Relaxed point defects in Ca2Ga2Se2S3 (P-3m1)

Each is one defect in a periodic cell, named by the atoms that it adds and removes. Nearby atoms may have rearranged, and its site needn't be the most stable one. Unless it was free, the lattice is the bulk crystal's, which may come from another functional.

Ca in place of one Se atom (Ca15Ga14S21Se13, charge -4), relaxed in r2SCAN+rVV10:
63
Lattice="7.8653 6.8116 0 -1.9663 10.2174 0 0 0 16.1385" pbc="T T T"
Ca -0.013 2.304 1.687
Ca 1.945 5.677 1.728
Ca 5.904 5.704 1.7
Ca -0.01 9.099 1.677
Ca 3.93 9.116 1.703
Ca 1.97 12.522 1.671
Ca 5.914 12.496 1.733
S 5.875 7.965 3.14
S 0.024 11.36 3.086
S 0.002 4.55 3.215
S 3.944 4.563 3.181
S 1.957 7.975 3.159
S 3.912 11.392 3.188
S 5.898 14.778 3.189
Ga -0.385 11.54 5.304
Ga 3.978 4.564 5.417
Ga 1.985 7.964 5.387
Ga 6.255 8.212 5.382
Ga 3.899 11.409 5.428
Ga 5.894 14.711 5.43
Ga 0.079 4.068 5.488
Se 3.865 9.153 6.345
Se 1.909 12.512 6.328
Se 5.924 5.655 6.372
Se 2.093 5.769 6.386
Se -0.006 8.997 6.367
Se 5.853 12.499 6.396
Ca 0.08 2.055 7.627
Se 3.369 11.136 9.418
Se 0.503 4.287 9.546
Se 5.922 14.874 9.598
Se 4.143 4.555 9.677
Se 1.927 7.809 9.668
Se 5.885 8.087 9.797
Se -0.082 11.293 9.833
Ga 5.843 12.129 10.526
Ga 2.167 5.596 10.707
Ga 6.061 5.681 10.731
Ga -0.042 8.945 10.731
Ga 3.725 9.151 10.69
Ga 1.952 12.503 10.708
Ga 0.017 2.305 10.88
S 1.982 5.676 12.891
S 5.905 5.743 12.918
S 0.019 9.108 12.92
S 3.91 9.111 12.88
S 1.934 12.527 12.898
S 5.886 12.54 12.921
S -0.012 2.314 13.038
Ca 3.96 11.41 14.426
Ca 5.897 14.755 14.443
Ca -0.048 4.63 14.461
Ca 3.935 4.567 14.469
Ca 1.971 7.961 14.46
Ca 5.864 7.978 14.496
Ca 0.012 11.369 14.493
S 1.96 3.444 16.093
S 0.009 6.845 16.125
S 3.916 6.83 16.112
S 7.857 6.828 16.09
S 1.979 10.238 16.087
S 5.88 10.249 16.111
S 3.931 13.656 16.114

Ca in place of one Se atom (Ca15Ga14S21Se13, charge +1, atomic moments summing to 0.6 μB), relaxed in r2SCAN+rVV10:
63
Lattice="7.8653 6.8116 0 -1.9663 10.2174 0 0 0 16.1385" pbc="T T T"
S 0.032 6.84 0.001
Ca 0.096 2.307 1.622
Ca 5.942 5.676 1.639
Ca 3.955 9.1 1.648
Ca 1.997 5.687 1.691
Ca 0.04 9.094 1.708
Ca 2.011 12.523 1.694
Ca 5.927 12.49 1.674
S 0.031 4.555 3.182
S 5.999 8.002 3.172
S 3.962 11.343 3.207
S 0.057 11.372 3.199
S 5.91 14.766 3.203
S 3.996 4.604 3.257
S 2.033 7.947 3.257
Ga 5.257 7.609 5.112
Ga 0.006 4.251 5.36
Ga 3.867 4.471 5.439
Ga 1.773 7.876 5.427
Ga 3.94 11.406 5.383
Ga -0.242 11.594 5.375
Ga 5.915 14.721 5.38
Se 5.875 5.715 6.443
Se 3.868 9.038 6.429
Se 5.898 12.477 6.422
Se 1.919 5.615 6.457
Se -0.087 9.072 6.456
Se 1.987 12.487 6.456
Ca -0.078 2.236 7.673
Se 3.976 4.565 9.623
Se 1.968 7.95 9.626
Se 3.918 11.352 9.621
Se 5.908 14.729 9.615
Se 0.021 4.48 9.748
Se -0.044 11.379 9.734
Se 5.945 7.984 9.784
Ga 5.941 5.613 10.742
Ga 2.053 5.715 10.73
Ga -0.018 9.011 10.73
Ga 3.846 9.144 10.749
Ga 5.836 12.491 10.724
Ga 2 12.552 10.715
Ga 0.014 2.28 10.953
S 1.987 5.677 12.891
S 5.937 5.689 12.901
S 0.027 9.095 12.892
S 3.967 9.076 12.906
S 1.994 12.487 12.878
S 5.933 12.485 12.887
S 0.032 2.281 13.078
Ca 3.966 4.545 14.461
Ca 0.031 4.589 14.521
Ca 5.905 7.934 14.522
Ca 1.991 7.952 14.478
Ca 0.067 11.345 14.512
Ca 3.965 11.357 14.473
Ca 5.934 14.764 14.476
S 2.027 3.43 16.117
S 3.948 6.81 16.136
S -1.924 10.218 16.13
S 2.005 10.225 16.136
S 5.926 10.224 16.125
S 3.964 13.63 16.11

Ca in place of one Se atom (Ca15Ga14S21Se13, charge +3, atomic moments summing to 0.6 μB), loosely relaxed in r2SCAN+rVV10:
63
Lattice="7.8653 6.8116 0 -1.9663 10.2174 0 0 0 16.1385" pbc="T T T"
S 1.989 3.554 0.041
S 3.924 6.938 0.026
S 1.982 10.348 0.029
Ca -0.015 2.366 1.598
Ca 5.93 5.8 1.592
Ca 1.941 5.873 1.569
Ca 3.996 9.21 1.623
Ca -0.076 9.286 1.577
Ca 1.985 12.615 1.641
Ca 5.915 12.614 1.58
S 0.064 4.679 3.109
S 4.001 11.454 3.201
S 5.896 14.824 3.22
S 5.968 8.03 3.334
S -0.053 11.639 3.296
S 1.85 8.489 3.456
S 3.874 4.984 3.582
Ga 0.865 10.283 4.707
Ga 5.013 6.699 4.777
Ga 0.396 5.153 5.174
Ga 4.255 10.699 5.248
Ga 5.847 14.537 5.375
Ga 4.001 3.711 5.495
Ga 1.681 7.511 5.527
Se 3.917 8.339 6.332
Se 2.221 11.641 6.309
Se 6.106 12.005 6.386
Se 5.815 5.104 6.517
Se -0.163 8.874 6.514
Se 1.984 4.316 6.735
Ca -0.294 2.74 7.629
Se 1.956 8.085 9.625
Se 3.9 11.508 9.63
Se 5.894 14.852 9.613
Se 3.95 4.698 9.657
Se 5.937 8.124 9.726
Se -0.091 11.523 9.663
Se -0.026 4.654 9.848
Ga 5.929 5.744 10.717
Ga -0.041 9.173 10.702
Ga 3.854 9.276 10.714
Ga 1.933 12.66 10.705
Ga 2.041 5.871 10.751
Ga 5.789 12.646 10.766
Ga -0.004 2.385 10.929
S 1.972 5.821 12.911
S 5.89 5.83 12.879
S -0.001 9.243 12.868
S 3.937 9.223 12.876
S 1.959 12.613 12.873
S 5.893 12.621 12.926
S 0.01 2.404 13.061
Ca 3.934 4.663 14.437
Ca 1.966 8.106 14.429
Ca 3.927 11.481 14.446
Ca 5.893 14.91 14.413
Ca 0.011 4.714 14.482
Ca 5.859 8.073 14.454
Ca 0.042 11.479 14.477
S -0.026 0.135 16.099
S 0.002 7.002 16.119
S 5.916 10.338 16.121
S 3.922 13.756 16.137

Ca in place of one Se atom (Ca15Ga14S21Se13, charge -1, atomic moments summing to 0.6 μB), relaxed in r2SCAN+rVV10:
63
Lattice="7.8653 6.8116 0 -1.9663 10.2174 0 0 0 16.1385" pbc="T T T"
Ca 0.026 2.252 1.691
Ca 1.982 5.66 1.721
Ca 5.918 5.673 1.717
Ca 0.008 9.077 1.729
Ca 3.934 9.079 1.719
Ca 1.981 12.491 1.725
Ca 5.894 12.477 1.706
S -0.003 4.536 3.166
S 3.965 4.55 3.224
S 1.972 7.922 3.211
S 5.901 7.954 3.17
S 0.042 11.337 3.183
S 3.94 11.344 3.223
S 5.903 14.737 3.214
Ga -0.161 4.163 5.351
Ga 3.994 4.573 5.441
Ga 1.908 7.872 5.419
Ga 6.078 8.316 5.363
Ga 3.878 11.377 5.436
Ga -0.295 11.535 5.406
Ga 5.888 14.769 5.429
Se 1.953 5.591 6.391
Se 5.947 5.789 6.4
Se -0.01 8.996 6.423
Se 3.823 9.097 6.406
Se 2 12.547 6.426
Se 5.854 12.5 6.402
Ca 0.017 2.255 7.6
Se 3.966 4.556 9.604
Se 1.974 7.936 9.615
Se 3.914 11.347 9.607
Se 5.907 14.725 9.599
Se 0.016 4.481 9.747
Se 5.949 7.98 9.747
Se -0.032 11.364 9.744
Ga 5.931 5.619 10.711
Ga 2.044 5.7 10.721
Ga -0.015 8.995 10.717
Ga 3.865 9.127 10.727
Ga 2.002 12.542 10.708
Ga 5.828 12.487 10.711
Ga 0.004 2.265 10.922
S 1.969 5.663 12.889
S 5.91 5.678 12.881
S 0.013 9.08 12.886
S 3.947 9.068 12.893
S 1.971 12.481 12.878
S 5.914 12.472 12.88
S 0.013 2.261 13.055
Ca 3.942 4.533 14.482
Ca 0.007 4.562 14.529
Ca 1.975 7.937 14.491
Ca 5.884 7.924 14.528
Ca 0.04 11.331 14.525
Ca 3.942 11.346 14.483
Ca 5.908 14.751 14.478
S 1.992 3.406 16.111
S 0.006 6.818 16.119
S 3.932 6.795 16.12
S -1.954 10.193 16.109
S 1.989 10.205 16.116
S 5.894 10.215 16.108
S 3.943 13.62 16.101

Ca in place of one Ga atom (Ca15Ga13S21Se14, charge -1), loosely relaxed in r2SCAN+rVV10:
63
Lattice="7.8653 6.8116 0 -1.9663 10.2174 0 0 0 16.1385" pbc="T T T"
S 1.98 3.41 0.042
S 0.004 6.821 0.018
S 3.926 6.81 0.019
S 1.973 10.211 0.017
S 5.89 10.222 0.039
S 3.936 13.623 0.009
S 5.9 17.015 0.041
Ca 0 2.271 1.675
Ca 1.962 5.677 1.669
Ca 5.895 5.677 1.664
Ca 0.003 9.087 1.67
Ca 3.935 9.081 1.669
Ca 1.971 12.484 1.663
Ca 5.903 12.491 1.663
S -0.003 4.542 3.236
S 3.931 4.539 3.216
S 1.967 7.949 3.222
S 5.899 7.947 3.235
S 0.001 11.357 3.234
S 3.935 11.356 3.218
S 5.896 14.76 3.215
Ga 0.009 4.543 5.414
Ga 3.941 4.53 5.391
Ga 1.971 7.942 5.399
Ga 5.9 7.937 5.413
Ga 0.01 11.33 5.412
Ga 3.938 11.348 5.393
Ga 5.899 14.755 5.391
Se 1.965 12.488 6.448
Se 5.887 12.493 6.447
Se -0.001 2.267 6.478
Se 1.98 5.677 6.45
Se 5.894 5.664 6.452
Se -0.01 9.062 6.461
Se 3.921 9.089 6.451
Se 0.018 4.925 9.532
Se 5.533 7.739 9.522
Se 0.352 11.157 9.536
Se 3.893 4.442 9.718
Se 1.957 7.95 9.708
Se 4.059 11.361 9.721
Se 5.849 14.846 9.715
Ca -0.017 2.248 10.488
Ga 1.963 5.709 10.736
Ga 5.782 5.665 10.742
Ga 0.022 9.07 10.738
Ga 3.899 9.066 10.736
Ga 2.038 12.405 10.744
Ga 5.958 12.59 10.744
S 1.974 5.676 12.926
S 5.879 5.673 12.931
S 0.003 9.082 12.929
S 3.934 9.082 12.927
S 1.985 12.471 12.933
S 5.917 12.506 12.933
S 0.002 2.27 13.058
Ca 0.007 4.523 14.471
Ca 3.929 4.534 14.462
Ca 1.969 7.945 14.457
Ca 5.916 7.955 14.469
Ca -0.013 11.361 14.469
Ca 3.946 11.351 14.46
Ca 5.899 14.767 14.459

Ga in place of one S atom (Ca14Ga15S20Se14, charge +1), relaxed in r2SCAN+rVV10:
63
Lattice="7.8653 6.8116 0 -1.9663 10.2174 0 0 0 16.1385" pbc="T T T"
S 1.987 3.465 0.026
S 3.871 6.818 0.024
S 2.016 10.2 0.032
S 5.899 10.266 0.031
S 5.897 17.008 0.081
Ca 0.006 2.291 1.746
Ca 1.938 5.704 1.72
Ca 5.876 5.674 1.724
Ca 0.01 9.074 1.729
Ca 1.992 12.514 1.715
Ca 5.894 12.527 1.684
Ca 3.934 9.095 1.754
S -0.026 4.567 3.241
S 3.904 4.56 3.227
S 5.904 7.947 3.245
S 0.023 11.363 3.229
S 3.95 11.384 3.227
S 5.891 14.77 3.227
S 1.966 7.955 3.256
Ga 0 4.538 5.425
Ga 3.936 4.535 5.408
Ga 1.961 7.925 5.437
Ga 5.902 7.929 5.429
Ga 0.013 11.333 5.413
Ga 3.944 11.357 5.409
Ga 5.896 14.732 5.409
Se 3.919 9.092 6.439
Se 1.968 12.496 6.442
Se 0.002 2.262 6.455
Se 1.96 5.659 6.477
Se 5.894 5.655 6.462
Se -0.021 9.063 6.457
Se 5.894 12.479 6.48
Se 5.693 7.832 9.407
Se 0.234 11.236 9.416
Se 5.899 14.691 9.638
Se 0.01 4.409 9.718
Se 3.914 4.448 9.689
Se 1.964 7.846 9.707
Se 3.978 11.304 9.708
Ga 0.004 1.93 10.467
Ga 5.865 5.671 10.56
Ga 0.002 9.074 10.564
Ga 1.94 5.573 10.733
Ga 3.938 9.007 10.7
Ga 1.974 12.401 10.716
Ga 5.936 12.41 10.732
Ga 0.013 0.982 12.722
S 6.098 5.986 12.778
S -0.188 9.397 12.785
S 1.928 5.674 12.927
S 4.018 9.06 12.903
S 1.857 12.52 12.914
S 5.952 12.496 12.927
Ca 3.966 4.61 14.436
Ca 1.928 8.002 14.419
Ca 3.925 11.38 14.429
Ca 0.006 4.508 14.512
Ca 5.904 14.78 14.483
Ca 5.812 7.989 14.735
Ca 0.087 11.397 14.748
S 0 6.826 16.096
S 3.924 13.659 16.094

Ga in place of one S atom (Ca14Ga15S20Se14, charge +3), relaxed in r2SCAN+rVV10:
63
Lattice="7.8653 6.8116 0 -1.9663 10.2174 0 0 0 16.1385" pbc="T T T"
S 2.003 3.461 0.003
S -0.032 6.865 0.016
S 2.033 10.218 0.041
S 3.858 6.84 0.058
Ca 0.006 2.339 1.671
Ca 5.873 12.535 1.745
Ca 1.933 5.705 1.78
Ca 5.817 5.672 1.754
Ca 0.071 9.087 1.762
Ca 3.956 9.123 1.799
Ca 1.987 12.521 1.765
S -0.038 4.552 3.228
S 5.961 7.955 3.194
S -0.031 11.381 3.186
S 5.895 14.831 3.194
S 3.898 4.564 3.266
S 1.987 7.97 3.27
S 3.936 11.396 3.266
Ga 0.001 4.539 5.418
Ga 5.926 7.95 5.393
Ga -0.009 11.354 5.387
Ga 5.904 14.77 5.394
Ga 3.927 4.545 5.456
Ga 1.975 7.944 5.459
Ga 3.948 11.364 5.452
Se -0.013 9.098 6.449
Se 0 2.275 6.453
Se 1.942 5.674 6.487
Se 5.901 5.688 6.45
Se 3.955 9.081 6.456
Se 1.942 12.483 6.457
Se 5.91 12.516 6.461
Se 3.908 4.467 9.618
Se 1.975 7.811 9.633
Se 5.904 7.905 9.616
Se 0.027 11.298 9.622
Se 3.953 11.278 9.623
Se 5.911 14.632 9.611
Se 0.029 4.301 9.848
Ga 5.868 5.606 10.503
Ga 0.028 9.003 10.514
Ga 3.904 9.017 10.665
Ga 2.002 12.418 10.665
Ga 5.898 12.37 10.712
Ga 1.966 5.575 10.763
Ga 0.008 2.018 10.864
S 6.005 5.831 12.773
S -0.117 9.222 12.784
S 2.04 12.657 12.849
Ga -0.001 0.395 12.874
S 3.779 9.146 12.854
S 5.977 12.378 12.903
S 1.963 5.688 12.95
Ca 3.956 4.633 14.521
Ca 1.893 7.971 14.514
Ca 3.949 11.411 14.466
Ca 5.881 14.61 14.468
Ca 0.036 4.598 14.589
Ca 5.528 8.1 14.592
Ca 0.367 11.495 14.589
S -0.003 0.218 15.444
S 5.897 10.277 16.131
S 3.926 13.682 16.131

Ga in place of one S atom (Ca14Ga15S20Se14, charge +5), loosely relaxed in r2SCAN+rVV10:
63
Lattice="7.8653 6.8116 0 -1.9663 10.2174 0 0 0 16.1385" pbc="T T T"
S 1.975 3.265 0.045
S -0.172 6.731 0.079
S 3.805 6.712 0.056
S 1.943 10.139 0.081
S 3.985 13.618 0.065
Ca 1.845 5.535 1.822
Ca 3.937 9.01 1.823
Ca 1.954 12.39 1.783
Ca 0.043 2.27 1.874
Ca 5.708 5.52 1.989
Ca 0.176 8.918 1.987
Ca 5.831 12.597 1.955
S 5.934 7.885 3.233
S 3.763 4.381 3.337
S -0.113 4.494 3.324
S -0.01 11.258 3.278
S 3.914 11.266 3.278
S 5.885 14.848 3.333
S 2.112 7.756 3.351
Ga -0.005 4.478 5.538
Ga 3.931 4.463 5.531
Ga 5.92 7.869 5.457
Ga 0.015 11.268 5.488
Ga 3.944 11.275 5.485
Ga 5.893 14.721 5.544
Ga 2.004 7.854 5.555
Se 0.001 2.191 6.517
Se 5.876 5.635 6.541
Se 0.014 9.008 6.536
Se 3.975 9.012 6.522
Se 1.972 12.409 6.513
Se 5.875 12.447 6.525
Se 1.964 5.588 6.565
Se 0.105 4.712 9.539
Se 0.278 11.275 9.52
Se 1.923 7.943 9.684
Se 3.999 11.331 9.654
Se 4.031 4.649 9.839
Se 5.98 8.049 9.853
Se 5.816 14.815 9.894
Ga 0.445 2.424 10.342
Ga 3.792 9.092 10.642
Ga 2.086 12.53 10.735
Ga 5.945 12.46 10.685
Ga 1.993 5.713 10.811
Ga -0.002 9.117 10.773
Ga 5.88 5.828 10.958
S 0.963 2.672 12.486
Ca 6.28 9.246 12.594
S 6.029 12.068 12.888
S 2.403 12.535 12.919
S 2.161 5.84 12.999
S 3.629 9.039 12.999
S -0.157 9.109 12.974
S 6.085 6.227 13.271
Ca 0.293 11.419 14.314
Ca 5.834 14.434 14.295
Ca 0.271 4.533 14.497
Ca 3.987 4.466 14.518
Ga 4.872 7.72 14.563
Ca 1.659 7.941 14.604
Ca 3.996 11.252 14.677
S 6.086 9.39 15.565

Ga in place of one S atom (Ca14Ga15S20Se14, charge -1), loosely relaxed in r2SCAN+rVV10:
63
Lattice="7.8653 6.8116 0 -1.9663 10.2174 0 0 0 16.1385" pbc="T T T"
S 1.949 10.118 0.007
S 5.873 10.138 0.009
S 5.878 16.922 0.024
S 3.874 6.678 0.066
Ca 1.937 12.392 1.635
Ca -0.019 2.173 1.668
Ca 1.915 5.552 1.667
Ca 5.882 5.57 1.679
Ca -0.01 8.972 1.657
Ca 3.905 8.993 1.683
Ca 5.878 12.405 1.65
S -0.042 4.439 3.22
S 3.905 4.441 3.189
S 1.948 7.841 3.218
S 5.882 7.855 3.217
S -0.015 11.256 3.217
S 3.908 11.276 3.194
S 5.89 14.671 3.218
Ga 0.022 4.484 5.401
Ga 3.953 4.475 5.371
Ga 1.989 7.887 5.404
Ga 5.909 7.894 5.399
Ga 0.03 11.287 5.404
Ga 3.954 11.297 5.377
Ga 5.927 14.698 5.401
Se 0.007 2.213 6.45
Se 1.995 5.614 6.435
Se 5.906 5.621 6.434
Se 1.998 12.443 6.435
Se 5.899 12.431 6.443
Se 0.014 9.021 6.463
Se 3.946 9.041 6.454
Se 0.323 11.436 9.438
Se 0.117 5.07 9.454
Se 3.92 4.611 9.715
Se 2.133 8.127 9.671
Se 4.106 11.451 9.735
Se 5.864 14.989 9.801
Se 6.046 8.094 10.087
Ga 0.709 2.913 10.598
Ga 2.043 6.015 10.696
Ga 2.086 12.513 10.666
Ga 6.008 12.707 10.711
Ga 5.805 5.723 10.753
Ga 3.945 9.147 10.79
Ga -0.898 10.034 11.286
Ga 7.485 8.385 12.302
S 1.931 5.536 12.869
S 0.122 8.874 12.911
S 1.861 12.399 12.877
S 5.912 12.387 12.896
S 5.876 5.605 12.976
S 3.948 9.017 13.007
Ca -0.043 4.357 14.37
Ca 3.9 4.436 14.433
Ca -0.033 11.152 14.442
Ca 3.887 11.302 14.424
Ca 5.93 14.659 14.432
Ca 1.976 7.807 14.461
Ca 5.786 7.821 14.628
S 1.916 3.27 16.078
S -0.012 6.667 16.126
S 3.912 13.539 16.133

Ga in place of one S atom (Ca14Ga15S20Se14, charge +2, atomic moments summing to 0.5 μB), relaxed in r2SCAN+rVV10:
63
Lattice="7.8653 6.8116 0 -1.9663 10.2174 0 0 0 16.1385" pbc="T T T"
S 1.977 3.459 0.012
S 3.876 6.824 0.028
S 2.015 10.212 0.029
S 5.904 10.263 0.008
Ca 0.002 2.301 1.739
Ca 1.943 5.706 1.749
Ca 5.884 5.683 1.723
Ca 0.007 9.096 1.736
Ca 1.988 12.519 1.738
Ca 5.891 12.526 1.71
Ca 3.935 9.103 1.769
S -0.026 4.565 3.241
S 3.92 4.57 3.237
S 5.912 7.95 3.234
S 0.009 11.376 3.224
S 3.947 11.386 3.239
S 5.893 14.783 3.227
S 1.959 7.969 3.255
Ga 0.002 4.535 5.425
Ga 3.935 4.534 5.42
Ga 1.966 7.934 5.438
Ga 5.904 7.936 5.42
Ga 0.011 11.339 5.409
Ga 3.946 11.351 5.423
Ga 5.899 14.744 5.411
Se 0.001 2.262 6.456
Se 1.957 5.666 6.473
Se 5.895 5.666 6.46
Se -0.015 9.074 6.459
Se 3.927 9.085 6.456
Se 1.965 12.488 6.452
Se 5.899 12.486 6.473
Se 5.782 7.878 9.46
Se 0.145 11.277 9.464
Se 5.91 14.669 9.609
Se 0.007 4.396 9.742
Se 3.913 4.459 9.665
Se 1.978 7.844 9.679
Se 3.954 11.302 9.68
Ga 0.006 2.02 10.494
Ga 5.875 5.647 10.519
Ga 0.015 9.049 10.527
Ga 1.956 5.585 10.748
Ga 3.93 9.026 10.704
Ga 1.977 12.415 10.715
Ga 5.899 12.411 10.736
Ga 0.009 0.706 12.592
S 6.082 5.921 12.762
S -0.173 9.325 12.773
S 1.939 5.684 12.934
S 3.998 9.063 12.899
S 1.865 12.535 12.906
S 5.947 12.482 12.923
Ca 3.924 11.383 14.445
Ca 3.947 4.598 14.481
Ca 1.945 7.993 14.467
Ca 5.895 14.74 14.518
Ca 0.009 4.59 14.565
Ca 5.777 7.991 14.712
Ca 0.119 11.4 14.722
S -0.001 0.017 16.118
S 0.002 6.854 16.123
S 3.919 13.655 16.106

Ga in place of one Se atom (Ca14Ga15S21Se13, charge +1), loosely relaxed in r2SCAN+rVV10:
63
Lattice="7.8653 6.8116 0 -1.9663 10.2174 0 0 0 16.1385" pbc="T T T"
S 1.913 3.525 0.03
S 7.799 6.94 0.041
S -0.045 6.962 0.016
S 3.853 13.752 0.039
S 3.891 6.955 0.061
S 1.887 10.335 0.103
Ca -0.111 2.453 1.607
Ca 1.929 5.825 1.615
Ca -0.123 9.192 1.647
Ca 5.855 5.812 1.729
Ca 3.924 9.227 1.689
Ca 1.89 12.628 1.699
Ca 5.826 12.635 1.653
S -0.013 4.808 3.111
S 3.841 4.677 3.246
S 3.895 11.472 3.255
S 5.861 14.875 3.28
S 5.879 8.113 3.357
S -0.319 11.482 3.503
S 1.894 8.5 3.605
Ga 0.949 10.275 4.878
Ga 0.015 1.914 5.177
Ga 0.132 4.33 5.273
Ga 3.977 4.111 5.361
Ga 4.189 11.075 5.41
Ga 5.965 14.484 5.434
Ga 5.962 7.407 5.589
Ga 2.106 7.62 5.719
Se 2.054 11.995 6.32
Se 6.068 12.245 6.446
Se 5.852 5.164 6.532
Se 2.062 5.329 6.476
Se 0.036 8.761 6.595
Se 4.093 8.82 6.575
Se -0.028 4.601 9.719
Se 3.906 4.608 9.727
Se 1.942 8.014 9.727
Se 5.89 8.022 9.709
Se -0.04 11.429 9.674
Se 3.901 11.435 9.703
Se 5.874 14.828 9.708
Ga -0.026 2.34 10.775
Ga 1.925 5.744 10.769
Ga 5.868 5.757 10.758
Ga -0.042 9.169 10.755
Ga 3.902 9.168 10.751
Ga 1.913 12.556 10.759
Ga 5.86 12.564 10.76
S 1.921 5.801 12.95
S 5.843 5.787 12.941
S -0.051 9.19 12.939
S 3.88 9.207 12.935
S 1.902 12.599 12.942
S 5.832 12.598 12.942
S -0.046 2.384 12.955
Ca -0.056 4.669 14.458
Ca 3.881 4.659 14.476
Ca 1.921 8.077 14.476
Ca 5.84 8.064 14.459
Ca -0.055 11.462 14.477
Ca 3.86 11.477 14.48
Ca 5.834 14.874 14.47
S 5.826 10.348 16.132

Ga in place of one Se atom (Ca14Ga15S21Se13, charge +3), loosely relaxed in r2SCAN+rVV10:
63
Lattice="7.8653 6.8116 0 -1.9663 10.2174 0 0 0 16.1385" pbc="T T T"
S 2.023 3.421 0.004
S -1.927 10.163 0.005
S 5.91 10.201 0.026
S 3.971 13.616 0.031
S 0.023 6.768 0.074
S 3.989 6.807 0.089
S 1.985 10.218 0.058
Ca 0.068 2.236 1.347
Ca 5.971 5.634 1.645
Ca 2.015 5.672 1.646
Ca 0.045 9.04 1.645
Ca 3.944 9.09 1.648
Ca 2.012 12.517 1.641
Ca 5.891 12.455 1.635
S 3.968 4.596 3.291
S 2.016 7.92 3.342
S 3.934 11.328 3.277
S -0.043 11.387 3.272
S 5.969 14.703 3.292
S 0.014 4.318 3.428
S 6.128 8.042 3.454
Ga 0.13 2.222 4.558
Ga 3.835 4.462 5.449
Ga -0.052 5.193 5.443
Ga 5.234 7.622 5.413
Ga 3.903 11.389 5.435
Ga 5.805 14.865 5.445
Ga 1.847 8.034 5.51
Ga 0.097 11.296 5.55
Se 5.765 5.635 6.596
Se 1.939 5.729 6.596
Se -0.11 9.105 6.6
Se 3.821 9.126 6.597
Se 1.948 12.49 6.576
Se 5.814 12.584 6.58
Se 0.013 4.523 9.686
Se 3.943 4.549 9.703
Se 1.971 7.955 9.71
Se 5.922 7.96 9.677
Se 0.005 11.354 9.68
Se 3.945 11.352 9.697
Se 5.903 14.758 9.691
Ga 1.959 5.685 10.747
Ga 5.904 5.697 10.74
Ga -0.009 9.095 10.747
Ga 3.942 9.083 10.746
Ga 1.961 12.493 10.735
Ga 5.909 12.489 10.737
Ga 0.008 2.269 10.754
S 0.028 2.255 12.934
S 2.005 5.682 12.927
S 5.945 5.66 12.918
S 0.042 9.047 12.927
S 3.941 9.068 12.928
S 1.998 12.498 12.914
S 5.913 12.455 12.916
Ca 0.032 4.543 14.409
Ca 3.98 4.548 14.431
Ca 5.912 7.924 14.413
Ca 0.052 11.329 14.4
Ca 3.94 11.342 14.434
Ca 5.937 14.719 14.422
Ca 1.997 7.931 14.476

Ga in place of one Se atom (Ca14Ga15S21Se13, charge -1), relaxed in r2SCAN+rVV10:
63
Lattice="7.8653 6.8116 0 -1.9663 10.2174 0 0 0 16.1385" pbc="T T T"
S 1.954 3.401 0.011
S 7.856 6.827 0.011
S 5.906 10.222 0.01
Ca 1.95 5.679 1.691
Ca 5.875 5.693 1.703
Ca -0.007 9.096 1.692
Ca 3.938 9.087 1.697
Ca 1.964 12.479 1.695
Ca 5.907 12.503 1.702
Ca -0.009 2.28 1.789
S 3.909 4.528 3.213
S 1.961 7.955 3.197
S 0.046 11.326 3.236
S 3.945 11.362 3.216
S 5.877 14.786 3.21
S -0.002 4.612 3.253
S 5.841 7.929 3.259
Ga 3.902 4.484 5.404
Ga 1.949 7.959 5.385
Ga 3.961 11.373 5.407
Ga 5.84 14.803 5.403
Ga 0.015 4.601 5.504
Ga 5.83 7.932 5.513
Ga 0.001 11.315 5.482
Ga -0.032 2.289 6.069
Se 2.025 5.752 6.446
Se -0.017 9.001 6.447
Se 3.821 9.126 6.449
Se 2.003 12.453 6.447
Se 5.855 12.589 6.439
Se 5.802 5.623 6.455
Se -0.003 4.527 9.677
Se 3.939 4.55 9.689
Se 1.963 7.957 9.695
Se 5.912 7.963 9.669
Se -0.007 11.362 9.674
Se 3.934 11.362 9.689
Se 5.894 14.764 9.678
Ga 1.957 5.684 10.737
Ga 5.898 5.694 10.744
Ga -0.02 9.089 10.743
Ga 3.926 9.096 10.74
Ga 1.955 12.504 10.743
Ga 5.888 12.499 10.744
Ga -0.005 2.273 10.76
S -0.001 2.274 12.935
S 1.958 5.672 12.915
S 5.887 5.685 12.922
S -0.005 9.093 12.921
S 3.94 9.084 12.918
S 1.964 12.483 12.921
S 5.904 12.494 12.923
Ca -0.001 4.544 14.5
Ca 3.921 4.538 14.49
Ca 1.964 7.949 14.475
Ca 5.898 7.952 14.499
Ca -0.005 11.357 14.499
Ca 3.937 11.354 14.49
Ca 5.891 14.772 14.487
S -0.006 6.828 16.122
S 3.921 6.815 16.125
S 1.968 10.217 16.123
S 3.93 13.63 16.131
